Relaxed structures: R3m BaTiO3(11-20) on Fd-3m Si(110)

3 cells of BaTiO3(11-20) on 3 of Si(110), with [0001] along [1-1-2]; the film is strained by −3.9% and −4.2% in the plane and +2.4% along its normal. The learned potential PET-MAD placed the film on the substrate, for up to three pairs of terminations. DFT then relaxed up to 6 Å on each side of the interface, with the rest of the substrate held and the rest of the film rigid, and the same atoms of each slab alone.

The interface (21 Ba, 6 H, 63 O, 72 Si and 21 Ti atoms), relaxed in r2SCAN+rVV10:
183
Lattice="3.8403 5.431 0 -7.6806 5.431 0 0 0 57.6" pbc="T T F"
H 0.008 2.223 6.847
H -5.749 4.58 6.847
H -1.909 4.58 6.847
H 1.932 4.58 6.847
H -3.832 7.654 6.847
H 0.008 7.654 6.847
Si 0.008 1.355 8.063
Si -5.753 5.451 8.062
Si -1.913 5.451 8.062
Si 1.927 5.451 8.062
Si -3.832 6.786 8.063
Si 0.008 6.786 8.063
Si -3.835 2.723 9.963
Si 0.006 2.723 9.963
Si -5.754 4.077 9.961
Si -1.914 4.077 9.961
Si 1.927 4.077 9.961
Si -3.835 8.154 9.963
Si 0.004 1.359 11.875
Si -5.758 5.435 11.877
Si -1.918 5.435 11.877
Si 1.922 5.435 11.877
Si -3.836 6.79 11.875
Si 0.004 6.79 11.875
Si -3.84 2.716 13.79
Si 0 2.716 13.79
Si -5.76 4.073 13.79
Si -1.92 4.073 13.79
Si 1.92 4.073 13.79
Si -3.84 8.146 13.79
Si 0 1.358 15.71
Si -5.76 5.431 15.71
Si -1.92 5.431 15.71
Si 1.92 5.431 15.71
Si -3.84 6.789 15.71
Si 0 6.789 15.71
Si -3.84 2.716 17.63
Si 0 2.716 17.63
Si -5.76 4.073 17.63
Si -1.92 4.073 17.63
Si 1.92 4.073 17.63
Si -3.84 8.146 17.63
Si 0 1.358 19.55
Si -5.76 5.431 19.55
Si -1.92 5.431 19.55
Si 1.92 5.431 19.55
Si -3.84 6.789 19.55
Si 0 6.789 19.55
Si -3.84 2.716 21.47
Si 0 2.716 21.47
Si -5.76 4.073 21.47
Si -1.92 4.073 21.47
Si 1.92 4.073 21.47
Si -3.84 8.146 21.47
Si 0 1.358 23.391
Si -5.76 5.431 23.391
Si -1.92 5.431 23.391
Si 1.92 5.431 23.391
Si -3.84 6.789 23.391
Si 0 6.789 23.391
Si -3.809 2.72 25.326
Si -0.011 2.703 25.307
Si -1.898 4.078 25.295
Si -3.865 8.169 25.284
Si -1.916 9.478 25.309
Si 1.888 4.085 25.355
Si -1.876 5.546 27.106
Si -3.858 6.764 27.142
Si -0.035 1.234 27.172
Si -5.77 5.387 27.234
Si 0.015 6.89 27.325
Si 1.867 5.368 27.359
Si -0.076 2.901 28.732
Si -1.846 4.3 29.052
Si -3.81 3.007 29.185
Si 2.014 3.764 29.191
Si -3.755 7.795 29.188
Si -2.122 9.551 29.226
O -6.422 5.119 30.516
O 1.916 4.387 30.742
O 0.348 7.721 30.667
Ba -1.213 1.209 31.662
O 1.341 2.057 32.048
Ba -2.539 4.781 32.178
O -0.026 5.622 32.202
Ba -3.79 8.446 32.227
O -5.03 3.838 32.269
Ti 0.776 3.927 32.308
Ti -5.795 5.674 32.261
Ti -0.506 7.496 32.361
O -0.601 3.338 33.466
O -7.053 5.278 33.502
O -4.429 6.15 33.497
O -1.898 7.015 33.541
O -3.075 2.443 33.568
O 1.966 4.338 33.597
O -2.49 4.763 34.991
O -3.769 8.409 35.008
O -1.203 1.147 35.084
Ba 1.331 2.046 35.067
Ti -1.848 2.939 35.106
Ba -5.061 3.867 35.093
Ba 0.053 5.671 35.098
Ti -3.162 6.572 35.097
Ti 3.231 4.782 35.151
O -3.132 2.517 36.461
O -0.563 3.421 36.487
O 1.99 4.312 36.483
O -6.966 5.22 36.498
O -4.419 6.13 36.453
O -1.858 7.031 36.491
Ba -1.229 1.144 37.972
O 1.388 2.074 37.991
Ti 0.645 3.832 37.961
O -5.012 3.884 37.991
Ba -2.509 4.765 37.972
Ti -5.755 5.643 37.961
O 0.108 5.694 37.991
Ti -0.635 7.453 37.961
Ba -3.789 8.386 37.972
O -0.554 3.429 39.405
O -6.955 5.24 39.405
O -1.834 7.05 39.405
O -3.111 2.528 39.467
O 2.009 4.338 39.467
O -4.391 6.148 39.467
O -1.172 1.169 40.886
Ba 1.331 2.049 40.867
Ti -1.915 2.927 40.855
Ba -5.069 3.86 40.867
Ti 3.205 4.737 40.855
O -2.452 4.789 40.886
Ba 0.051 5.67 40.867
Ti -3.195 6.548 40.855
O -3.732 8.41 40.886
O -3.114 2.524 42.3
O 2.006 4.335 42.3
O -4.395 6.145 42.3
O -0.551 3.433 42.362
O -6.951 5.243 42.362
O -1.831 7.053 42.362
Ba -1.229 1.144 43.762
O 1.388 2.074 43.781
Ti 0.645 3.832 43.75
O -5.012 3.884 43.781
Ba -2.509 4.765 43.762
Ti -5.755 5.643 43.75
O 0.108 5.694 43.781
Ti -0.635 7.453 43.75
Ba -3.789 8.386 43.762
O -0.554 3.429 45.195
O -6.955 5.24 45.195
O -1.834 7.05 45.195
O -3.111 2.528 45.257
O 2.009 4.338 45.257
O -4.391 6.148 45.257
Ba 1.369 2.067 46.631
Ba -5.032 3.877 46.631
Ba 0.089 5.688 46.631
O -1.198 1.166 46.661
Ti -1.798 2.979 46.66
O -2.478 4.787 46.661
Ti 3.322 4.789 46.66
Ti -3.078 6.6 46.66
O -3.759 8.407 46.661
O -3.138 2.514 48.075
O -0.634 3.402 48.127
O 1.983 4.324 48.075
O -7.035 5.213 48.127
O -4.418 6.135 48.075
O -1.915 7.023 48.127
Ti 0.898 3.942 49.469
Ti -5.502 5.752 49.469
Ti -0.382 7.563 49.469
O 1.209 2.017 49.607
O -5.191 3.827 49.607
O -0.071 5.638 49.607
Ba -1.194 1.166 49.715
Ba -2.475 4.786 49.715
Ba -3.755 8.407 49.715
O -3.109 2.525 50.77
O 2.011 4.336 50.77
O -4.39 6.146 50.77

The strained slab of R3m BaTiO3(11-20) alone (21 Ba, 63 O and 21 Ti atoms), relaxed in r2SCAN+rVV10:
105
Lattice="3.8403 5.431 0 -7.6806 5.431 0 0 0 33.6" pbc="T T F"
O -3.162 2.494 6.911
O 1.96 4.304 6.911
O -4.441 6.115 6.911
Ba -1.26 1.13 7.961
Ba -2.539 4.75 7.963
Ba -3.819 8.371 7.964
O 1.15 1.982 8.072
O -5.251 3.792 8.072
O -0.13 5.602 8.072
Ti 0.837 3.908 8.197
Ti -5.563 5.718 8.197
Ti -0.443 7.528 8.197
O -0.699 3.365 9.546
O -7.099 5.176 9.546
O -1.979 6.986 9.546
O -3.204 2.479 9.605
O 1.916 4.29 9.605
O -4.485 6.1 9.605
O -1.269 1.127 11.011
Ba 1.311 2.037 11.028
Ti -1.852 2.954 11.007
Ba -5.09 3.847 11.028
O -2.549 4.748 11.01
Ti 3.268 4.765 11.007
Ba 0.031 5.658 11.028
Ti -3.132 6.575 11.007
O -3.829 8.369 11.01
O -0.606 3.399 12.449
O -7.006 5.209 12.449
O -1.886 7.019 12.449
O -3.176 2.49 12.454
O 1.945 4.301 12.454
O -4.456 6.111 12.454
Ba -1.252 1.131 13.898
O 1.365 2.061 13.917
Ti 0.622 3.819 13.887
O -5.035 3.871 13.917
Ba -2.532 4.752 13.898
Ti -5.778 5.63 13.887
O 0.085 5.681 13.917
Ti -0.658 7.44 13.887
Ba -3.812 8.373 13.898
O -0.577 3.416 15.331
O -6.978 5.227 15.331
O -1.857 7.037 15.331
O -3.134 2.515 15.393
O 1.986 4.325 15.393
O -4.414 6.135 15.393
O -1.195 1.156 16.812
Ba 1.308 2.036 16.793
Ti -1.938 2.914 16.782
Ba -5.092 3.847 16.793
Ti 3.182 4.724 16.782
O -2.475 4.776 16.812
Ba 0.028 5.657 16.793
Ti -3.218 6.535 16.782
O -3.755 8.397 16.812
O -3.137 2.511 18.226
O 1.983 4.322 18.226
O -4.418 6.132 18.226
O -0.574 3.42 18.288
O -6.974 5.23 18.288
O -1.854 7.04 18.288
Ba -1.252 1.131 19.688
O 1.365 2.061 19.707
Ti 0.622 3.819 19.676
O -5.035 3.871 19.707
Ba -2.532 4.752 19.688
Ti -5.778 5.63 19.676
O 0.085 5.681 19.707
Ti -0.658 7.44 19.676
Ba -3.812 8.373 19.688
O -0.577 3.416 21.121
O -6.978 5.227 21.121
O -1.857 7.037 21.121
O -3.134 2.515 21.183
O 1.986 4.325 21.183
O -4.414 6.135 21.183
O -1.221 1.153 22.587
Ba 1.346 2.054 22.557
Ti -1.821 2.966 22.587
Ba -5.055 3.864 22.557
O -2.501 4.774 22.587
Ti 3.299 4.776 22.587
Ba 0.066 5.675 22.557
Ti -3.101 6.587 22.587
O -3.782 8.394 22.587
O -3.161 2.501 24.001
O 1.96 4.311 24.001
O -4.441 6.122 24.001
O -0.657 3.389 24.053
O -7.058 5.2 24.053
O -1.938 7.01 24.053
Ti 0.875 3.929 25.395
Ti -5.525 5.739 25.395
Ti -0.405 7.55 25.395
O 1.186 2.004 25.533
O -5.214 3.814 25.533
O -0.094 5.625 25.533
Ba -1.218 1.153 25.641
Ba -2.498 4.773 25.641
Ba -3.778 8.394 25.641
O -3.132 2.512 26.696
O 1.988 4.323 26.696
O -4.413 6.133 26.696
